Relaxed structures from a DFT study of PF3 adsorbed on Rh(111) precovered with 6.0 O per nm²

They can include metastable forms and reference structures, such as a clean host or a free molecule. Learned potentials proposed many of the starting structures, and made any amorphous part.

A slab (F3O6PRh64), relaxed in rev-vdW-DF2 with the first 32 atoms held:
74
Lattice="10.7803 0 0 -5.3901 9.336 0 0 0 22.5" pbc="T T F"
Rh 0 1.556 6
Rh 2.695 1.556 6
Rh 5.39 1.556 6
Rh 8.085 1.556 6
Rh -1.347 3.89 6
Rh 1.347 3.89 6
Rh 4.043 3.89 6
Rh 6.738 3.89 6
Rh -2.695 6.224 6
Rh 0 6.224 6
Rh 2.695 6.224 6
Rh 5.39 6.224 6
Rh -4.043 8.558 6
Rh -1.348 8.558 6
Rh 1.348 8.558 6
Rh 4.043 8.558 6
Rh 1.347 0.778 8.2
Rh 4.043 0.778 8.2
Rh 6.738 0.778 8.2
Rh 9.433 0.778 8.2
Rh 0 3.112 8.2
Rh 2.695 3.112 8.2
Rh 5.39 3.112 8.2
Rh 8.085 3.112 8.2
Rh -1.347 5.446 8.2
Rh 1.347 5.446 8.2
Rh 4.043 5.446 8.2
Rh 6.738 5.446 8.2
Rh -2.695 7.78 8.2
Rh 0 7.78 8.2
Rh 2.695 7.78 8.2
Rh 5.39 7.78 8.2
Rh 2.694 0.005 10.346
Rh 8.08 0.001 10.332
Rh 6.737 2.327 10.333
Rh 0 4.664 10.35
Rh 2.689 4.664 10.349
Rh -1.347 7.004 10.346
Rh 1.341 2.344 10.355
Rh 4.038 2.334 10.398
Rh 9.42 2.323 10.418
Rh 5.391 4.663 10.358
Rh 8.083 4.667 10.386
Rh -4.039 7.004 10.417
Rh 1.348 6.993 10.398
Rh 4.041 7.008 10.361
Rh 0.002 9.335 10.405
Rh 5.39 9.33 10.38
Rh 5.311 1.534 12.603
Rh 0.002 1.584 12.558
Rh 2.695 1.599 12.597
Rh -1.326 3.878 12.56
Rh 4.01 3.894 12.574
Rh 6.731 3.873 12.562
Rh 0.025 6.215 12.6
Rh 2.682 6.195 12.573
Rh 5.356 6.208 12.604
Rh 1.291 8.497 12.597
Rh -1.339 8.573 12.603
Rh 4.01 8.568 12.571
Rh 8.111 1.573 12.718
Rh 1.334 3.889 12.727
Rh -2.748 6.187 12.694
Rh -4.106 8.539 12.691
O 1.326 0.865 13.849
O 6.599 2.378 13.823
O -1.291 5.388 13.849
O 2.645 9.208 13.834
O 4.026 5.438 13.862
O -2.637 7.82 13.851
P 1.348 3.905 14.89
F 2.543 3.223 15.64
F 1.35 5.281 15.639
F 0.163 3.218 15.65

A slab (F3O6PRh64), relaxed in rev-vdW-DF2 with the first 32 atoms held:
74
Lattice="10.7803 0 0 -5.3901 9.336 0 0 0 22.5" pbc="T T F"
Rh 0 1.556 6
Rh 2.695 1.556 6
Rh 5.39 1.556 6
Rh 8.085 1.556 6
Rh -1.347 3.89 6
Rh 1.347 3.89 6
Rh 4.043 3.89 6
Rh 6.738 3.89 6
Rh -2.695 6.224 6
Rh 0 6.224 6
Rh 2.695 6.224 6
Rh 5.39 6.224 6
Rh -4.043 8.558 6
Rh -1.348 8.558 6
Rh 1.348 8.558 6
Rh 4.043 8.558 6
Rh 1.347 0.778 8.2
Rh 4.043 0.778 8.2
Rh 6.738 0.778 8.2
Rh 9.433 0.778 8.2
Rh 0 3.112 8.2
Rh 2.695 3.112 8.2
Rh 5.39 3.112 8.2
Rh 8.085 3.112 8.2
Rh -1.347 5.446 8.2
Rh 1.347 5.446 8.2
Rh 4.043 5.446 8.2
Rh 6.738 5.446 8.2
Rh -2.695 7.78 8.2
Rh 0 7.78 8.2
Rh 2.695 7.78 8.2
Rh 5.39 7.78 8.2
Rh 1.34 2.336 10.328
Rh 6.732 2.334 10.334
Rh -0.003 4.665 10.328
Rh 4.033 6.999 10.32
Rh 6.729 6.998 10.339
Rh 2.695 0.009 10.354
Rh 5.396 0.004 10.398
Rh 8.082 0.002 10.351
Rh 4.044 2.338 10.373
Rh 9.428 2.326 10.423
Rh -2.693 4.667 10.391
Rh 2.681 4.657 10.408
Rh 5.381 4.659 10.383
Rh -1.345 7.002 10.355
Rh 1.359 6.997 10.386
Rh 5.382 9.321 10.422
Rh 0.022 1.527 12.59
Rh 5.337 1.54 12.582
Rh 2.707 1.583 12.569
Rh -1.353 3.938 12.582
Rh 6.761 3.954 12.575
Rh -2.735 6.242 12.586
Rh 0.033 6.244 12.582
Rh 2.704 6.224 12.565
Rh 5.389 6.208 12.567
Rh -4.003 8.547 12.574
Rh 1.281 8.526 12.598
Rh -1.344 8.564 12.61
Rh 8.127 1.594 12.695
Rh 1.355 3.918 12.719
Rh 4.05 3.893 12.738
Rh 4.095 8.597 12.706
O 6.638 2.414 13.799
O 4.068 6.924 13.829
O 2.576 9.286 13.832
O 1.355 2.231 13.856
O -0.098 4.759 13.864
O -2.682 7.781 13.866
P 4.042 3.893 14.903
F 4.007 2.518 15.654
F 2.869 4.608 15.657
F 5.247 4.551 15.658

A slab (F3O6PRh64), relaxed in rev-vdW-DF2 with the first 32 atoms held:
74
Lattice="10.7803 0 0 -5.3901 9.336 0 0 0 22.5" pbc="T T F"
Rh 0 1.556 6
Rh 2.695 1.556 6
Rh 5.39 1.556 6
Rh 8.085 1.556 6
Rh -1.347 3.89 6
Rh 1.347 3.89 6
Rh 4.043 3.89 6
Rh 6.738 3.89 6
Rh -2.695 6.224 6
Rh 0 6.224 6
Rh 2.695 6.224 6
Rh 5.39 6.224 6
Rh -4.043 8.558 6
Rh -1.348 8.558 6
Rh 1.348 8.558 6
Rh 4.043 8.558 6
Rh 1.347 0.778 8.2
Rh 4.043 0.778 8.2
Rh 6.738 0.778 8.2
Rh 9.433 0.778 8.2
Rh 0 3.112 8.2
Rh 2.695 3.112 8.2
Rh 5.39 3.112 8.2
Rh 8.085 3.112 8.2
Rh -1.347 5.446 8.2
Rh 1.347 5.446 8.2
Rh 4.043 5.446 8.2
Rh 6.738 5.446 8.2
Rh -2.695 7.78 8.2
Rh 0 7.78 8.2
Rh 2.695 7.78 8.2
Rh 5.39 7.78 8.2
Rh 5.39 0.001 10.347
Rh 10.776 0.004 10.332
Rh -1.342 2.329 10.337
Rh 2.684 4.665 10.345
Rh 5.391 4.665 10.332
Rh 8.085 0.001 10.402
Rh 1.338 2.323 10.431
Rh 4.034 2.348 10.362
Rh 6.735 2.334 10.394
Rh -2.685 4.661 10.35
Rh 0.005 4.659 10.398
Rh -1.348 7.001 10.392
Rh 1.356 6.995 10.363
Rh 4.049 7.004 10.375
Rh 6.732 7.003 10.385
Rh -2.695 9.33 10.384
Rh 7.988 1.531 12.588
Rh 2.723 1.576 12.569
Rh 5.389 1.621 12.606
Rh -1.323 3.913 12.567
Rh 4.011 3.917 12.577
Rh 6.733 3.873 12.583
Rh -2.712 6.214 12.579
Rh -0.023 6.209 12.576
Rh 2.719 6.224 12.558
Rh 1.372 8.531 12.598
Rh -4.074 8.57 12.578
Rh 4.014 8.557 12.595
Rh 0.016 1.555 12.706
Rh 1.337 3.9 12.716
Rh 5.402 6.208 12.68
Rh -1.38 8.544 12.704
O 9.266 2.378 13.79
O 4.05 0.884 13.862
O 3.964 5.427 13.866
O 6.823 5.386 13.866
O 0.081 7.723 13.858
O 5.371 9.229 13.866
P 1.418 3.976 14.891
F 2.595 3.24 15.619
F 1.525 5.369 15.601
F 0.229 3.388 15.722
